Relaxed surfaces of Ti15S28 (P-3)

Miller indices refer to the conventional cell with roughly a = 9.0 Å, c = 11.4 Å. A slab's termination, or an adsorbate's site, needn't be the most stable one. Unless it was free, the lattice is the bulk crystal's, which may come from another functional.

A (0001) slab (28 S and 15 Ti atoms), relaxed in r2SCAN+rVV10:
43
Lattice="9.0265 0 0 -4.5132 7.8171 0 0 0 23.2983" pbc="T T F"
S 0 5.211 7.345
S 3.836 0.736 7.374
S 0.649 1.868 7.351
S 6.471 2.954 7.374
S 3.232 4.127 7.374
S -3.22 6.321 7.351
S 2.571 7.445 7.351
Ti 0 0 8.742
Ti 5.717 1.074 8.745
Ti 2.585 2.329 8.745
Ti 5.238 4.414 8.745
Ti -0.59 3.368 8.762
Ti 1.892 5.622 8.762
Ti -1.301 6.644 8.762
S 1.94 0.372 10.219
S 7.734 1.495 10.219
S 4.513 2.606 10.169
S 1.29 3.732 10.191
S -1.927 4.834 10.191
S 3.865 5.951 10.219
S 0.637 7.069 10.191
Ti 0 0 11.649
S 3.877 0.749 13.108
S 0.648 1.866 13.079
S 6.44 2.983 13.108
S 3.223 4.086 13.108
S 0 5.211 13.129
S -3.221 6.323 13.079
S 2.573 7.446 13.079
Ti 5.814 1.173 14.536
Ti 2.622 2.195 14.536
Ti 5.104 4.449 14.536
Ti 0 0 14.557
Ti -0.725 3.403 14.553
Ti 1.928 5.488 14.553
Ti -1.203 6.743 14.553
S 1.942 0.372 15.947
S 7.734 1.496 15.947
S 1.281 3.69 15.924
S -1.958 4.863 15.924
S 3.864 5.95 15.947
S 0.677 7.081 15.924
S 4.513 2.606 15.953
